Relaxed surfaces of Li2SrGeS4 (I-42m)

Miller indices refer to the conventional cell with roughly a = 6.6 Å, c = 7.8 Å. A slab's termination, or an adsorbate's site, needn't be the most stable one. Unless it was free, the lattice is the bulk crystal's, which may come from another functional.

A (100) slab (4 Ge, 8 Li, 16 S and 4 Sr atoms), relaxed in r2SCAN:
32
Lattice="6.5596 0 0 0 7.8268 0 0 0 27.8086" pbc="T T F"
S 5.478 2.398 7.613
S 1.081 5.429 7.613
Ge 0 3.913 8.763
Sr 0 0 9.047
Li 3.678 2.42 9.151
Li 2.882 5.407 9.151
S 1.439 2.772 10.117
S 5.121 5.055 10.117
S 4.629 1.238 11.03
S 1.93 6.589 11.03
Li 0.102 2.013 12.196
Li 6.458 5.814 12.196
Ge 3.28 0 12.277
Sr 3.28 3.913 12.34
S 2.036 1.303 13.563
S 4.523 6.524 13.563
S 5.316 2.611 14.245
S 1.243 5.216 14.245
Sr 0 0 15.468
Ge 0 3.913 15.531
Li 3.381 1.9 15.613
Li 3.178 5.926 15.613
S 1.349 2.676 16.778
S 5.21 5.151 16.778
S 4.718 1.141 17.691
S 1.841 6.686 17.691
Li 0.398 1.493 18.657
Li 6.162 6.333 18.657
Sr 3.28 3.913 18.761
Ge 3.28 0 19.045
S 2.198 1.516 20.195
S 4.361 6.311 20.195

A (001) slab (3 Ge, 6 Li, 12 S and 3 Sr atoms), relaxed in r2SCAN:
24
Lattice="6.5596 0 0 0 6.5596 0 0 0 27.1402" pbc="T T F"
Li 0 3.28 7.92
S 1.297 1.398 8.349
S 5.263 5.161 8.349
Ge 0 0 9.493
Sr 3.28 3.28 9.862
S 5.281 1.258 10.845
S 1.279 5.302 10.845
Li 3.28 0 11.51
Li 0 3.28 11.534
S 1.987 1.99 12.316
S 4.573 4.569 12.316
Sr 0 0 13.57
Ge 3.28 3.28 13.57
S 4.573 1.99 14.824
S 1.987 4.569 14.824
Li 3.28 0 15.631
Li 0 3.28 15.606
S 1.279 1.258 16.296
S 5.281 5.302 16.296
Sr 3.28 3.28 17.279
Ge 0 0 17.647
S 5.263 1.398 18.792
S 1.297 5.161 18.792
Li 0 3.28 19.22

A (110) slab (3 Ge, 6 Li, 12 S and 3 Sr atoms), relaxed in r2SCAN:
24
Lattice="6.0687 0 0 -1.0216 5.9821 0 0 0 29.3151" pbc="T T F"
S 1.081 1.051 8.252
Li 5.105 2.062 8.345
S 3.999 0.394 9.872
Ge 0.131 0.076 9.972
S -0.6 3.849 9.984
Sr 2.347 3.108 10.13
S 0.9 0.975 11.869
Li 3.184 0.196 12.286
Li 5.5 2.988 12.335
S 3.33 4.074 12.84
Sr 0.085 0.044 14.658
S 3.181 0.98 14.658
Ge 2.519 3.095 14.658
S 0.31 3.225 14.658
S 3.33 4.074 16.475
Li 3.184 0.196 17.029
Li 5.5 2.988 16.98
S 0.9 0.975 17.446
Sr 2.347 3.108 19.185
Ge 0.131 0.076 19.343
S -0.6 3.849 19.331
S 3.999 0.394 19.443
Li 5.105 2.062 20.97
S 1.081 1.051 21.063

A (101) slab (6 Ge, 12 Li, 24 S and 6 Sr atoms), relaxed in r2SCAN:
48
Lattice="6.5596 0 0 0 10.2121 0 0 0 30.4824" pbc="T T F"
Sr 0.048 0.131 8.196
S 5.494 2.801 8.222
S 1.881 8.09 8.33
Li 0.142 6.492 9.015
Li 3.685 1.991 9.628
Ge 0.018 3.058 10.124
S 1.294 4.823 10.122
Ge 3.197 8.106 10.119
S 4.509 9.934 10.113
S 4.602 6.42 10.28
S 1.379 1.295 10.433
Li 3.288 4.645 11.415
Li 6.531 9.595 11.556
S 5.126 3.068 11.833
S 1.963 8.227 11.981
Sr 6.508 6.014 12.677
Sr 3.228 0.839 12.823
S 1.946 3.747 13.402
S 5.227 8.841 13.468
Li 6.474 2.4 13.905
Li 3.227 7.475 13.978
S 4.523 5.67 15.045
S 1.213 0.592 15.095
Ge 3.211 3.893 15.206
Ge 6.491 8.996 15.276
S 4.493 2.086 15.387
S 1.243 7.22 15.437
Li 6.507 5.415 16.504
Li 3.194 0.277 16.577
S 1.947 4.049 17.014
S 5.226 9.143 17.08
Sr 6.508 1.839 17.66
Sr 3.229 6.875 17.805
S 5.243 4.662 18.501
S 1.846 9.821 18.649
Li 3.252 3.295 18.927
Li 0.008 8.245 19.067
S 4.659 1.382 20.049
S 1.322 6.47 20.202
S 1.229 2.956 20.369
Ge 6.476 4.783 20.363
S 4.574 8.067 20.361
Ge 3.298 9.832 20.358
Li 0.405 0.686 20.855
Li 3.421 6.398 21.467
S 5.16 4.8 22.152
Sr 3.327 2.547 22.287
S 2.214 10.089 22.26
